Relaxed crystal structures

Ta2ON2 (R-3m), relaxed in r2SCAN:
{"group": "R-3m", "cell": {"a": 3.479, "c": 33.629}, "sites": [["Ta", "6c", 0, 0, 0.1306], ["Ta", "6c", 0, 0, 0.366], ["O", "6c", 0, 0, 0.4285], ["N", "6c", 0, 0, 0.1919], ["N", "6c", 0, 0, 0.2988]]}

Ta2ON2 (Pnma), relaxed in r2SCAN:
{"group": "Pbnm", "cell": {"a": 8.447, "b": 8.095, "c": 2.926}, "sites": [["Ta", "4c", 0.3201, 0.9694, 0.25], ["Ta", "4c", 0.5111, 0.3071, 0.25], ["N", "4c", 0.872, 0.0564, 0.25], ["N", "4c", 0.5549, 0.8744, 0.25], ["O", "4c", 0.1872, 0.2039, 0.25]]}

Ta2ON2 (P-4m2), relaxed in r2SCAN:
{"group": "P-4m2", "cell": {"a": 2.983, "c": 5.708}, "sites": [["Ta", "2g", 0, 0.5, 0.2389], ["N", "2g", 0, 0.5, 0.86], ["O", "1c", 0.5, 0.5, 0.5]]}

Ta2ON2 (Ibca), relaxed in r2SCAN:
{"group": "Ibca", "cell": {"a": 9.545, "b": 10.05, "c": 9.719}, "sites": [["Ta", "8b", 0.25, 0.25, 0.25], ["Ta", "8c", 0.955, 0, 0.25], ["Ta", "8d", 0.25, 0.9671, 0], ["Ta", "8e", 0, 0.25, 0.9403], ["O", "16f", 0.4032, 0.1586, 0.3843], ["N", "16f", 0.3826, 0.3942, 0.1572], ["N", "16f", 0.1667, 0.3862, 0.3915]]}

Ta2ON2 (Pca21), relaxed in r2SCAN:
{"group": "Pca2_1", "cell": {"a": 5.895, "b": 7.486, "c": 5.153}, "sites": [["Ta", "4a", 0.127, 0.5035, 0.417], ["Ta", "4a", 0.9124, 0.8369, 0.2398], ["O", "4a", 0.1203, 0.0095, 0.4105], ["N", "4a", 0.125, 0.6753, 0.0828], ["N", "4a", 0.6315, 0.6856, 0.0759]]}

Ta2ON2 (Pmn21), relaxed in r2SCAN:
{"group": "Pmn2_1", "cell": {"a": 3.019, "b": 7.408, "c": 5.131}, "sites": [["Ta", "2a", 0, 0.4866, 0.417], ["Ta", "2a", 0, 0.1652, 0.7864], ["O", "2a", 0, -0.0135, 0.4359], ["N", "2a", 0, 0.3322, 0.0768], ["N", "2a", 0, 0.687, 0.0933]]}

Ta2ON2 (Cmcm), relaxed in r2SCAN:
{"group": "Cmcm", "cell": {"a": 4.184, "b": 9.492, "c": 11.803}, "sites": [["Ta", "4a", 0, 0, 0], ["Ta", "8f", 0, 0.6969, 0.0805], ["Ta", "4c", 0, 0.064, 0.25], ["N", "4b", 0, 0.5, 0], ["N", "8f", 0, 0.2005, 0.094], ["N", "4c", 0, 0.6035, 0.25], ["O", "8f", 0, 0.8973, 0.1496]]}

Ta2ON2 (Imm2), relaxed in r2SCAN:
{"group": "Imm2", "cell": {"a": 3.039, "b": 14.832, "c": 5.054}, "sites": [["Ta", "2a", 0, 0, 0.4289], ["Ta", "2b", 0, 0.5, 0.417], ["Ta", "4d", 0, 0.3325, 0.7834], ["O", "4d", 0, 0.2435, 0.4305], ["N", "4d", 0, 0.4124, 0.0902], ["N", "4d", 0, 0.0928, 0.0953]]}

Ta2ON2 (P31m), relaxed in r2SCAN:
{"group": "P31m", "cell": {"a": 5.17, "c": 7.396}, "sites": [["Ta", "3c", 0.3363, 0, 0.495], ["Ta", "1a", 0, 0, 0.1699], ["Ta", "2b", "1/3", "2/3", 0.8375], ["O", "3c", 0.3372, 0, -0.0147], ["N", "3c", 0.6812, 0, 0.3194], ["N", "3c", 0.6695, 0, 0.6784]]}

Ta2ON2 (Pbca), relaxed in r2SCAN:
{"group": "Pbca", "cell": {"a": 5.868, "b": 5.203, "c": 15.293}, "sites": [["Ta", "8c", 0.1278, 0.1983, 0.2518], ["Ta", "8c", 0.0898, 0.8731, 0.0856], ["O", "8c", 0.1357, 0.195, 0.0078], ["N", "8c", 0.877, 0.0331, 0.1651], ["N", "8c", 0.3716, 0.038, 0.1581]]}

Ta2ON2 (Pca21), relaxed in r2SCAN:
{"group": "Pca2_1", "cell": {"a": 5.85, "b": 30.296, "c": 5.105}, "sites": [["Ta", "4a", 0.4286, 0.0358, 0.2423], ["Ta", "4a", 0.9279, 0.1197, 0.2428], ["Ta", "4a", 0.4261, 0.1912, 0.2406], ["Ta", "4a", 0.9136, 0.2739, 0.25], ["Ta", "4a", 0.127, 0.3567, 0.4307], ["Ta", "4a", 0.6244, 0.3574, 0.419], ["Ta", "4a", 0.1251, 0.4523, 0.4247], ["Ta", "4a", 0.625, 0.4524, 0.4236], ["O", "4a", 0.1231, 0.0754, 0.423], ["O", "4a", 0.6234, 0.0801, 0.4229], ["O", "4a", 0.1198, 0.2309, 0.4239], ["O", "4a", 0.6228, 0.2356, 0.4184], ["N", "4a", 0.1379, 0.0045, 0.0834], ["N", "4a", 0.1369, 0.16, 0.084], ["N", "4a", 0.6372, 0.151, 0.084], ["N", "4a", 0.1272, 0.3143, 0.0943], ["N", "4a", 0.632, 0.3116, 0.0852], ["N", "4a", 0.1239, 0.4051, 0.0927], ["N", "4a", 0.6258, 0.4053, 0.0894], ["N", "4a", 0.1249, 0.5, 0.091]]}

Ta2ON2 (I4/mmm), relaxed in r2SCAN:
{"group": "I4/mmm", "cell": {"a": 3.017, "c": 12.635}, "sites": [["O", "2a", 0, 0, 0], ["Ta", "4e", 0, 0, 0.1503], ["N", "4e", 0, 0, 0.3324]]}

Ta2ON2 (Pnma), relaxed in r2SCAN:
{"group": "Pnma", "cell": {"a": 15.413, "b": 3.029, "c": 5.21}, "sites": [["Ta", "4c", 0.2438, 0.25, 0.2795], ["Ta", "4c", 0.0915, 0.25, 0.9082], ["O", "4c", 0.9871, 0.25, 0.199], ["N", "4c", 0.1688, 0.25, 0.6154], ["N", "4c", 0.1606, 0.75, 0.1029]]}

Ta2ON2 (Pca21), relaxed in r2SCAN:
{"group": "Pca2_1", "cell": {"a": 5.919, "b": 7.458, "c": 10.357}, "sites": [["Ta", "4a", 0.2452, 0.4962, 0.0833], ["Ta", "4a", 0, 0.5114, 0.3331], ["Ta", "4a", 0.9593, 0.8375, 0.994], ["Ta", "4a", 0.2756, 0.8332, 0.2411], ["O", "4a", 0.2523, 0.9895, 0.0798], ["O", "4a", 0.0107, 0.0142, 0.3293], ["N", "4a", 0.2354, 0.6846, 0.9136], ["N", "4a", 0.7491, 0.6743, 0.9161], ["N", "4a", -0.0017, 0.6877, 0.1635], ["N", "4a", 0.4947, 0.6701, 0.1679]]}

Ta2ON2 (P2/m), relaxed in r2SCAN:
{"group": "P2/m", "cell": {"a": 5.133, "b": 3.022, "c": 14.864, "beta": 89.37}, "sites": [["Ta", "1a", 0, 0, 0], ["Ta", "1c", 0, 0, 0.5], ["Ta", "2n", 0.5241, 0.5, 0.1645], ["Ta", "2m", 0.647, 0, 0.3332], ["Ta", "2n", 0.1507, 0.5, 0.3203], ["O", "2m", 0.6844, 0, 0.0826], ["O", "2n", 0.1718, 0.5, 0.0659], ["N", "2m", 0.3236, 0, 0.2319], ["N", "2n", 0.8164, 0.5, 0.2425], ["N", "2m", 0.3007, 0, 0.408], ["N", "2n", 0.8248, 0.5, 0.4185]]}

Ta2ON2 (Cmc21), relaxed in r2SCAN:
{"group": "Cmc2_1", "cell": {"a": 14.935, "b": 5.913, "c": 5.169}, "sites": [["Ta", "4a", 0, 0.1212, 0], ["Ta", "4a", 0, 0.3728, 0.4751], ["Ta", "8b", 0.1682, 0.3391, 0.8064], ["O", "8b", 0.2452, 0.3683, 0.4804], ["N", "8b", 0.087, 0.1238, 0.6614], ["N", "8b", 0.0931, 0.3851, 0.1411]]}

Ta2ON2 (Cmc21), relaxed in r2SCAN+rVV10:
{"group": "Cmc2_1", "cell": {"a": 14.893, "b": 5.898, "c": 5.157}, "sites": [["Ta", "4a", 0, 0.1212, 0], ["Ta", "4a", 0, 0.3728, 0.476], ["Ta", "8b", 0.1684, 0.3395, 0.8078], ["O", "8b", 0.2454, 0.3699, 0.4813], ["N", "8b", 0.0873, 0.1232, 0.6612], ["N", "8b", 0.0932, 0.3843, 0.1428]]}
